Relaxed structures: Fm-3m Ag(111) on Pnma Ru2Si(010)

11 cells of Ag(111) on 2 of Ru2Si(010), with [2-31] along [001]; the film is strained by +2.4% and −4.4% in the plane and +1.0% along its normal. The learned potential PET-MAD placed the film on the substrate, for up to three pairs of terminations. DFT then relaxed up to 6 Å on each side of the interface, with the rest of the substrate held and the rest of the film rigid, and the same atoms of each slab alone.

The interface (Ag55Ru48Si24), relaxed in r2SCAN+rVV10:
127
Lattice="0 7.3835 0 -10.5207 0 0 0 0 35.84" pbc="T T F"
Si -9.49 0.624 7.012
Ru -6.964 0.62 6.995
Si -4.23 0.624 7.012
Ru -1.704 0.62 6.995
Ru -9.592 3.071 6.995
Si -6.861 3.068 7.012
Ru -4.332 3.071 6.995
Si -1.601 3.068 7.012
Ru -7.814 5.284 7.098
Ru -2.554 5.284 7.098
Ru -10.443 5.795 7.097
Ru -5.182 5.795 7.097
Ru -5.338 1.59 9.049
Ru -0.078 1.59 9.049
Ru -7.966 2.105 9.049
Ru -2.706 2.105 9.049
Ru -6.116 4.209 8.972
Ru -0.855 4.209 8.972
Si -8.957 4.337 8.968
Si -3.696 4.337 8.968
Si -6.328 6.739 8.968
Si -1.067 6.739 8.968
Ru -8.748 6.87 8.975
Ru -3.488 6.87 8.975
Ru -7.026 0.469 11.005
Ru -1.766 0.469 11.005
Si -9.445 0.735 10.994
Si -4.185 0.735 10.994
Si -6.815 2.959 10.994
Si -1.555 2.959 10.994
Ru -9.657 3.223 11.004
Ru -4.396 3.223 11.004
Ru -7.793 5.239 10.98
Ru -2.533 5.239 10.98
Ru -10.423 5.837 10.98
Ru -5.163 5.837 10.98
Ru -5.325 1.562 13.001
Ru -0.061 1.554 13.004
Ru -7.954 2.126 13.014
Ru -2.689 2.139 12.991
Ru -6.134 4.168 12.992
Ru -0.833 4.156 12.985
Si -8.904 4.405 13.007
Si -3.694 4.419 12.973
Si -1.033 6.649 12.979
Si -6.307 6.672 12.991
Ru -8.747 6.902 12.998
Ru -3.479 6.913 12.973
Ru -2.54 5.263 14.887
Ru -10.433 5.792 14.926
Ru -5.175 5.801 14.914
Ru -7.031 0.509 15.029
Ru -1.766 0.499 14.98
Si -9.444 0.684 15.048
Si -4.174 0.656 15.014
Si -1.538 3.005 15.036
Ru -9.651 3.183 15.03
Ru -4.38 3.179 14.994
Ru -7.797 5.275 14.973
Si -6.792 3.022 15.059
Ru -5.213 1.554 16.947
Ru -2.652 2.043 16.948
Si -3.558 4.244 16.946
Si -1.023 6.787 16.908
Ru -0.031 1.598 16.979
Ru -7.84 2.138 17.019
Si -8.884 4.279 16.984
Ru -6.023 4.389 17.007
Ru -0.934 4.366 16.998
Ru -3.507 6.637 16.984
Ru -8.827 6.731 17.021
Si -6.292 6.796 16.99
Ag -4.372 3.191 19.237
Ag -2.419 5.239 19.318
Ag -5.257 5.895 19.33
Ag -0.492 7.228 19.349
Ag -3.412 0.604 19.377
Ag -6.328 1.178 19.404
Ag -9.139 1.798 19.422
Ag -1.419 2.573 19.35
Ag -7.232 3.826 19.406
Ag -10.022 4.548 19.392
Ag -8.088 6.509 19.574
Ag -4.978 0.142 21.742
Ag -3.075 2.185 21.719
Ag -5.908 2.823 21.731
Ag -1.163 4.191 21.724
Ag -4.015 4.845 21.706
Ag -2.122 6.863 21.722
Ag -7.84 0.831 21.804
Ag -0.22 1.495 21.758
Ag -8.81 3.503 21.772
Ag -6.85 5.485 21.796
Ag -9.78 6.195 21.78
Ag -9.444 0.504 24.12
Ag -1.793 1.176 24.12
Ag -4.662 1.847 24.12
Ag -7.531 2.518 24.12
Ag -10.4 3.189 24.12
Ag -2.749 3.861 24.12
Ag -5.618 4.532 24.12
Ag -8.488 5.203 24.12
Ag -0.836 5.874 24.12
Ag -3.705 6.545 24.12
Ag -6.575 7.217 24.12
Ag -0.53 0.137 26.481
Ag -3.399 0.808 26.481
Ag -6.268 1.479 26.481
Ag -9.138 2.151 26.481
Ag -1.486 2.822 26.481
Ag -4.356 3.493 26.481
Ag -7.225 4.164 26.481
Ag -10.094 4.835 26.481
Ag -2.443 5.507 26.481
Ag -5.312 6.178 26.481
Ag -8.181 6.849 26.481
Ag -5.008 0.428 28.869
Ag -7.877 1.1 28.869
Ag -0.226 1.771 28.869
Ag -3.095 2.442 28.869
Ag -5.964 3.113 28.869
Ag -8.834 3.785 28.869
Ag -1.182 4.456 28.869
Ag -4.051 5.127 28.869
Ag -6.921 5.798 28.869
Ag -9.79 6.47 28.869
Ag -2.139 7.141 28.869

The strained slab of Fm-3m Ag(111) alone (Ag55), relaxed in r2SCAN+rVV10:
55
Lattice="0 7.3835 0 -10.5207 0 0 0 0 23.04" pbc="T T F"
Ag -3.379 0.498 6.772
Ag -6.247 1.171 6.771
Ag -9.116 1.843 6.775
Ag -1.467 2.512 6.772
Ag -4.335 3.185 6.775
Ag -7.204 3.855 6.771
Ag -10.076 4.527 6.772
Ag -2.424 5.198 6.773
Ag -5.292 5.869 6.775
Ag -8.161 6.541 6.775
Ag -0.511 7.212 6.775
Ag -4.983 0.129 9.156
Ag -7.853 0.8 9.157
Ag -0.202 1.474 9.157
Ag -3.071 2.143 9.156
Ag -5.939 2.813 9.156
Ag -8.81 3.487 9.154
Ag -1.158 4.157 9.156
Ag -4.026 4.828 9.158
Ag -6.896 5.498 9.158
Ag -9.766 6.172 9.156
Ag -2.114 6.843 9.157
Ag -9.46 0.437 11.521
Ag -1.808 1.108 11.521
Ag -4.678 1.779 11.521
Ag -7.547 2.45 11.521
Ag -10.416 3.122 11.521
Ag -2.765 3.793 11.521
Ag -5.634 4.464 11.521
Ag -8.504 5.135 11.521
Ag -0.852 5.807 11.521
Ag -3.721 6.478 11.521
Ag -6.591 7.149 11.521
Ag -0.546 0.069 13.881
Ag -3.415 0.74 13.881
Ag -6.284 1.412 13.881
Ag -9.154 2.083 13.881
Ag -1.502 2.754 13.881
Ag -4.372 3.425 13.881
Ag -7.241 4.096 13.881
Ag -10.11 4.768 13.881
Ag -2.459 5.439 13.881
Ag -5.328 6.11 13.881
Ag -8.197 6.781 13.881
Ag -5.024 0.361 16.269
Ag -7.893 1.032 16.269
Ag -0.242 1.703 16.269
Ag -3.111 2.374 16.269
Ag -5.98 3.046 16.269
Ag -8.85 3.717 16.269
Ag -1.198 4.388 16.269
Ag -4.067 5.059 16.269
Ag -6.937 5.731 16.269
Ag -9.806 6.402 16.269
Ag -2.155 7.073 16.269
